Relaxed structures: Fm-3m Pd(100) on P63/m Nb3Te4(10-10)

16 cells of Pd(100) on 3 of Nb3Te4(10-10), with [01-1] along [1-210]; the film is strained by −0.7% and −2.5% in the plane and +2.5% along its normal. The learned potential PET-MAD placed the film on the substrate, for up to three pairs of terminations. DFT then relaxed up to 6 Å on each side of the interface, with the rest of the substrate held and the rest of the film rigid, and the same atoms of each slab alone.

The interface (Nb36Pd96Te48), relaxed in r2SCAN+rVV10:
180
Lattice="0 10.7519 0 -10.9446 0 0 0 0 43.2" pbc="T T F"
Te -8.206 1.991 7.287
Te -4.557 1.991 7.287
Te -0.909 1.991 7.287
Te -10.031 5.29 7.603
Te -6.383 5.29 7.603
Te -2.735 5.29 7.603
Te -10.032 9.3 7.791
Te -6.384 9.3 7.791
Te -2.735 9.3 7.791
Nb -8.208 7.309 8.523
Nb -4.559 7.309 8.523
Nb -0.911 7.309 8.523
Nb -10.032 1.357 9.255
Nb -6.384 1.357 9.255
Nb -2.736 1.357 9.255
Nb -8.209 3.821 9.368
Nb -4.561 3.821 9.368
Nb -0.913 3.821 9.368
Nb -10.034 8.433 10.484
Nb -6.386 8.433 10.484
Nb -2.738 8.433 10.484
Te -8.207 10.644 10.923
Te -4.559 10.644 10.923
Te -0.911 10.644 10.923
Te -8.211 6.372 11.081
Te -4.563 6.372 11.081
Te -0.914 6.372 11.081
Te -10.032 3.154 11.369
Te -6.383 3.154 11.369
Te -2.735 3.154 11.369
Nb -10.033 0.667 13.068
Nb -6.384 0.667 13.068
Nb -2.736 0.667 13.068
Te -10.033 8.653 13.409
Te -6.384 8.653 13.409
Te -2.736 8.653 13.409
Te -8.208 2.099 14.612
Te -4.56 2.099 14.612
Te -0.912 2.099 14.612
Nb -8.208 10.085 14.953
Nb -4.56 10.085 14.953
Nb -0.912 10.085 14.953
Te -8.208 7.535 16.548
Te -4.56 7.535 16.548
Te -0.912 7.535 16.548
Te -10.033 0 17.114
Te -6.384 0 17.114
Te -2.736 0 17.114
Te -10.033 4.258 17.149
Te -6.384 4.258 17.149
Te -2.736 4.258 17.149
Nb -8.208 2.205 17.617
Nb -4.56 2.205 17.617
Nb -0.912 2.205 17.617
Nb -10.033 6.914 18.56
Nb -6.384 6.914 18.56
Nb -2.736 6.914 18.56
Nb -8.208 9.214 18.772
Nb -4.56 9.214 18.772
Nb -0.912 9.214 18.772
Nb -6.354 3.139 19.701
Nb -2.765 3.138 19.701
Nb -10.034 3.173 19.74
Te -8.224 1.126 20.199
Te -4.56 1.07 20.155
Te -0.896 1.124 20.199
Te -8.195 5.37 20.233
Te -4.559 5.354 20.153
Te -0.926 5.368 20.234
Te -10.032 8.608 20.781
Te -6.374 8.608 20.784
Te -2.746 8.608 20.784
Nb -10.033 6.048 22.323
Nb -6.272 6.016 22.314
Nb -2.846 6.015 22.315
Te -6.315 3.117 22.597
Te -2.801 3.116 22.598
Te -10.031 3.353 23.024
Te -8.216 7.52 23.806
Te -0.903 7.522 23.806
Te -4.56 7.633 23.993
Nb -4.559 4.643 24.187
Nb -7.785 4.687 24.255
Nb -1.338 4.685 24.261
Pd -5.983 3.379 25.917
Pd -3.12 3.378 25.914
Pd -5.96 6.148 25.91
Pd -3.139 6.148 25.905
Pd -0.441 0.749 26.021
Pd -8.656 0.752 26.023
Pd -5.918 0.758 25.983
Pd -3.18 0.756 25.981
Pd -8.653 8.893 25.984
Pd -5.922 8.885 25.972
Pd -3.178 8.883 25.968
Pd -0.447 8.891 25.984
Pd -8.711 3.356 26.103
Pd -0.383 3.353 26.095
Pd -8.708 6.159 26.105
Pd -0.385 6.157 26.095
Pd -4.547 4.778 27.925
Pd -7.266 2.079 28.031
Pd -4.548 2.103 27.973
Pd -1.831 2.078 28.028
Pd -7.254 4.785 27.991
Pd -1.842 4.784 27.987
Pd -7.273 7.488 28.014
Pd -4.548 7.472 27.97
Pd -1.824 7.485 28.01
Pd -10.021 10.146 28.021
Pd -7.274 10.158 28.016
Pd -4.549 10.179 28.013
Pd -1.824 10.157 28.015
Pd -10.023 2.053 28.099
Pd -10.023 4.795 28.078
Pd -10.022 7.512 28.07
Pd -8.643 0.738 30.032
Pd -0.455 0.738 30.032
Pd -5.909 0.756 30.016
Pd -3.187 0.756 30.015
Pd -8.634 3.441 30.006
Pd -5.899 3.447 29.988
Pd -3.197 3.447 29.988
Pd -0.465 3.44 30.006
Pd -8.635 6.131 30.012
Pd -5.9 6.124 29.99
Pd -3.195 6.124 29.989
Pd -0.463 6.131 30.013
Pd -8.642 8.819 30.029
Pd -5.908 8.812 30.002
Pd -3.189 8.811 30.001
Pd -0.456 8.818 30.028
Pd -10.021 2.096 31.995
Pd -7.285 2.096 31.995
Pd -4.549 2.096 31.995
Pd -1.813 2.096 31.995
Pd -10.021 4.784 31.995
Pd -7.285 4.784 31.995
Pd -4.549 4.784 31.995
Pd -1.813 4.784 31.995
Pd -10.021 7.472 31.995
Pd -7.285 7.472 31.995
Pd -4.549 7.472 31.995
Pd -1.813 7.472 31.995
Pd -10.021 10.16 31.995
Pd -7.285 10.16 31.995
Pd -4.549 10.16 31.995
Pd -1.813 10.16 31.995
Pd -8.658 0.746 33.978
Pd -5.921 0.746 33.978
Pd -3.185 0.746 33.978
Pd -0.449 0.746 33.978
Pd -8.658 3.434 33.978
Pd -5.921 3.434 33.978
Pd -3.185 3.434 33.978
Pd -0.449 3.434 33.978
Pd -8.658 6.122 33.978
Pd -5.921 6.122 33.978
Pd -3.185 6.122 33.978
Pd -0.449 6.122 33.978
Pd -8.658 8.81 33.978
Pd -5.921 8.81 33.978
Pd -3.185 8.81 33.978
Pd -0.449 8.81 33.978
Pd -10.026 2.091 35.951
Pd -7.29 2.091 35.951
Pd -4.554 2.091 35.951
Pd -1.817 2.091 35.951
Pd -10.026 4.779 35.951
Pd -7.29 4.779 35.951
Pd -4.554 4.779 35.951
Pd -1.817 4.779 35.951
Pd -10.026 7.467 35.951
Pd -7.29 7.467 35.951
Pd -4.554 7.467 35.951
Pd -1.817 7.467 35.951
Pd -10.026 10.155 35.951
Pd -7.29 10.155 35.951
Pd -4.554 10.155 35.951
Pd -1.817 10.155 35.951

The strained slab of Fm-3m Pd(100) alone (Pd96), relaxed in r2SCAN+rVV10:
96
Lattice="0 10.7519 0 -10.9446 0 0 0 0 23.04" pbc="T T F"
Pd -8.65 0.74 6.577
Pd -5.913 0.733 6.577
Pd -3.178 0.733 6.577
Pd -0.442 0.735 6.578
Pd -8.651 3.428 6.577
Pd -5.914 3.422 6.577
Pd -3.177 3.421 6.577
Pd -0.439 3.423 6.577
Pd -8.653 6.114 6.577
Pd -5.916 6.11 6.577
Pd -3.179 6.11 6.577
Pd -0.442 6.109 6.577
Pd -8.649 8.802 6.577
Pd -5.913 8.798 6.578
Pd -3.178 8.798 6.577
Pd -0.441 8.797 6.577
Pd -10.02 2.079 8.548
Pd -7.284 2.079 8.546
Pd -4.547 2.076 8.546
Pd -1.811 2.077 8.547
Pd -10.021 4.767 8.55
Pd -7.284 4.767 8.547
Pd -4.548 4.765 8.546
Pd -1.812 4.765 8.547
Pd -10.02 7.455 8.547
Pd -7.284 7.455 8.547
Pd -4.548 7.453 8.547
Pd -1.812 7.453 8.547
Pd -10.02 10.143 8.546
Pd -7.284 10.143 8.547
Pd -4.547 10.141 8.548
Pd -1.811 10.141 8.547
Pd -8.653 0.735 10.529
Pd -5.917 0.734 10.529
Pd -3.18 0.734 10.53
Pd -0.444 0.734 10.529
Pd -8.652 3.423 10.53
Pd -5.916 3.422 10.529
Pd -3.181 3.421 10.529
Pd -0.445 3.422 10.531
Pd -8.653 6.111 10.53
Pd -5.917 6.11 10.529
Pd -3.181 6.109 10.529
Pd -0.445 6.11 10.53
Pd -8.653 8.799 10.529
Pd -5.917 8.798 10.53
Pd -3.18 8.797 10.53
Pd -0.444 8.798 10.529
Pd -10.021 2.077 12.507
Pd -7.285 2.077 12.507
Pd -4.549 2.077 12.507
Pd -1.813 2.077 12.507
Pd -10.021 4.765 12.507
Pd -7.285 4.765 12.507
Pd -4.549 4.765 12.507
Pd -1.813 4.765 12.507
Pd -10.021 7.453 12.507
Pd -7.285 7.453 12.507
Pd -4.549 7.453 12.507
Pd -1.813 7.453 12.507
Pd -10.021 10.141 12.507
Pd -7.285 10.141 12.507
Pd -4.549 10.141 12.507
Pd -1.813 10.141 12.507
Pd -8.657 0.727 14.49
Pd -5.921 0.727 14.49
Pd -3.185 0.727 14.49
Pd -0.449 0.727 14.49
Pd -8.657 3.415 14.49
Pd -5.921 3.415 14.49
Pd -3.185 3.415 14.49
Pd -0.449 3.415 14.49
Pd -8.657 6.103 14.49
Pd -5.921 6.103 14.49
Pd -3.185 6.103 14.49
Pd -0.449 6.103 14.49
Pd -8.657 8.791 14.49
Pd -5.921 8.791 14.49
Pd -3.185 8.791 14.49
Pd -0.449 8.791 14.49
Pd -10.025 2.072 16.463
Pd -7.289 2.072 16.463
Pd -4.553 2.072 16.463
Pd -1.817 2.072 16.463
Pd -10.025 4.76 16.463
Pd -7.289 4.76 16.463
Pd -4.553 4.76 16.463
Pd -1.817 4.76 16.463
Pd -10.025 7.448 16.463
Pd -7.289 7.448 16.463
Pd -4.553 7.448 16.463
Pd -1.817 7.448 16.463
Pd -10.025 10.136 16.463
Pd -7.289 10.136 16.463
Pd -4.553 10.136 16.463
Pd -1.817 10.136 16.463

The interface (Nb36Pd96Te48), relaxed in r2SCAN+rVV10:
180
Lattice="0 10.7519 0 -10.9446 0 0 0 0 43.2" pbc="T T F"
Nb -10.032 5.915 7.349
Nb -6.384 5.915 7.349
Nb -2.736 5.915 7.349
Te -10.031 3.239 7.353
Te -6.383 3.239 7.353
Te -2.735 3.239 7.353
Te -8.21 7.57 8.614
Te -4.562 7.57 8.614
Te -0.914 7.57 8.614
Nb -8.206 4.706 8.987
Nb -4.558 4.706 8.987
Nb -0.909 4.706 8.987
Te -8.21 2.136 10.616
Te -4.562 2.136 10.616
Te -0.913 2.136 10.616
Te -10.031 5.372 11.178
Te -6.383 5.372 11.178
Te -2.735 5.372 11.178
Te -10.032 9.61 11.193
Te -6.384 9.61 11.193
Te -2.736 9.61 11.193
Nb -8.21 7.571 11.677
Nb -4.562 7.571 11.677
Nb -0.913 7.571 11.677
Nb -10.033 1.538 12.624
Nb -6.384 1.538 12.624
Nb -2.736 1.538 12.624
Nb -8.208 3.838 12.836
Nb -4.56 3.838 12.836
Nb -0.912 3.838 12.836
Nb -10.033 8.547 13.779
Nb -6.384 8.547 13.779
Nb -2.736 8.547 13.779
Te -8.208 6.494 14.248
Te -4.56 6.494 14.248
Te -0.912 6.494 14.248
Te -8.208 0 14.282
Te -4.56 0 14.282
Te -0.912 0 14.282
Te -10.033 3.217 14.849
Te -6.384 3.217 14.849
Te -2.736 3.217 14.849
Nb -10.033 0.667 16.444
Nb -6.384 0.667 16.444
Nb -2.736 0.667 16.444
Te -10.033 8.653 16.785
Te -6.384 8.653 16.785
Te -2.736 8.653 16.785
Te -8.208 2.099 17.987
Te -4.56 2.099 17.987
Te -0.912 2.099 17.987
Nb -8.208 10.085 18.329
Nb -4.56 10.085 18.329
Nb -0.912 10.085 18.329
Te -8.211 7.493 19.89
Te -4.559 7.501 19.893
Te -0.911 7.491 19.888
Te -6.375 0.038 20.445
Te -2.748 0.038 20.446
Te -10.031 0.012 20.46
Te -10.034 4.253 20.492
Te -6.403 4.257 20.536
Te -2.717 4.254 20.542
Nb -8.226 2.199 21.01
Nb -4.563 2.228 20.963
Nb -0.892 2.197 21.016
Nb -10.034 6.8 21.888
Nb -6.381 6.834 21.9
Nb -2.739 6.832 21.901
Nb -8.158 9.269 22.03
Nb -0.961 9.268 22.026
Nb -4.564 9.275 22.053
Nb -10.033 3.266 23.09
Nb -6.371 3.254 23.129
Nb -2.753 3.254 23.136
Te -4.563 1.095 23.489
Te -8.21 1.084 23.584
Te -0.916 1.08 23.587
Te -4.561 5.412 23.632
Te -8.214 5.389 23.73
Te -0.904 5.387 23.748
Te -10.034 8.604 23.894
Te -6.375 8.555 24.018
Te -2.749 8.563 24.007
Pd -10.055 1.549 25.607
Pd -4.596 4.07 25.839
Pd -10.069 4.224 25.793
Pd -7.269 1.513 25.941
Pd -1.909 1.516 25.929
Pd -7.323 4.149 25.875
Pd -1.872 4.153 25.875
Pd -4.598 6.812 25.909
Pd -10.07 6.899 25.933
Pd -7.337 6.86 25.912
Pd -1.859 6.861 25.915
Pd -4.587 9.515 25.917
Pd -4.591 1.451 25.995
Pd -7.387 9.609 26.121
Pd -1.798 9.613 26.131
Pd -10.067 9.664 26.169
Pd -5.975 2.847 27.948
Pd -3.209 2.847 27.946
Pd -8.735 2.859 27.883
Pd -0.454 2.859 27.882
Pd -8.699 5.521 27.928
Pd -5.958 5.488 27.942
Pd -3.234 5.489 27.942
Pd -0.492 5.522 27.928
Pd -5.942 0.147 28.009
Pd -8.695 0.216 28.015
Pd -3.242 0.15 28.01
Pd -0.488 0.219 28.016
Pd -8.696 8.191 28.038
Pd -5.952 8.164 27.965
Pd -3.236 8.166 27.97
Pd -0.492 8.193 28.041
Pd -10.067 4.184 29.941
Pd -7.34 4.177 29.949
Pd -1.848 4.177 29.948
Pd -10.065 1.526 29.971
Pd -7.334 1.513 29.965
Pd -4.593 1.496 29.966
Pd -1.851 1.514 29.966
Pd -4.594 4.169 29.963
Pd -4.595 6.846 29.959
Pd -10.066 6.854 29.982
Pd -7.322 6.851 29.97
Pd -1.867 6.851 29.971
Pd -4.594 9.536 29.971
Pd -10.065 9.573 29.98
Pd -7.322 9.556 29.973
Pd -1.865 9.558 29.974
Pd -8.698 0.146 31.95
Pd -5.962 0.146 31.95
Pd -3.226 0.146 31.95
Pd -0.49 0.146 31.95
Pd -8.698 2.834 31.95
Pd -5.962 2.834 31.95
Pd -3.226 2.834 31.95
Pd -0.49 2.834 31.95
Pd -8.698 5.522 31.95
Pd -5.962 5.522 31.95
Pd -3.226 5.522 31.95
Pd -0.49 5.522 31.95
Pd -8.698 8.21 31.95
Pd -5.962 8.21 31.95
Pd -3.226 8.21 31.95
Pd -0.49 8.21 31.95
Pd -10.071 1.484 33.934
Pd -7.334 1.484 33.934
Pd -4.598 1.484 33.934
Pd -1.862 1.484 33.934
Pd -10.071 4.172 33.934
Pd -7.334 4.172 33.934
Pd -4.598 4.172 33.934
Pd -1.862 4.172 33.934
Pd -10.071 6.86 33.934
Pd -7.334 6.86 33.934
Pd -4.598 6.86 33.934
Pd -1.862 6.86 33.934
Pd -10.071 9.548 33.934
Pd -7.334 9.548 33.934
Pd -4.598 9.548 33.934
Pd -1.862 9.548 33.934
Pd -8.703 0.141 35.907
Pd -5.967 0.141 35.907
Pd -3.23 0.141 35.907
Pd -0.494 0.141 35.907
Pd -8.703 2.829 35.907
Pd -5.967 2.829 35.907
Pd -3.23 2.829 35.907
Pd -0.494 2.829 35.907
Pd -8.703 5.517 35.907
Pd -5.967 5.517 35.907
Pd -3.23 5.517 35.907
Pd -0.494 5.517 35.907
Pd -8.703 8.205 35.907
Pd -5.967 8.205 35.907
Pd -3.23 8.205 35.907
Pd -0.494 8.205 35.907
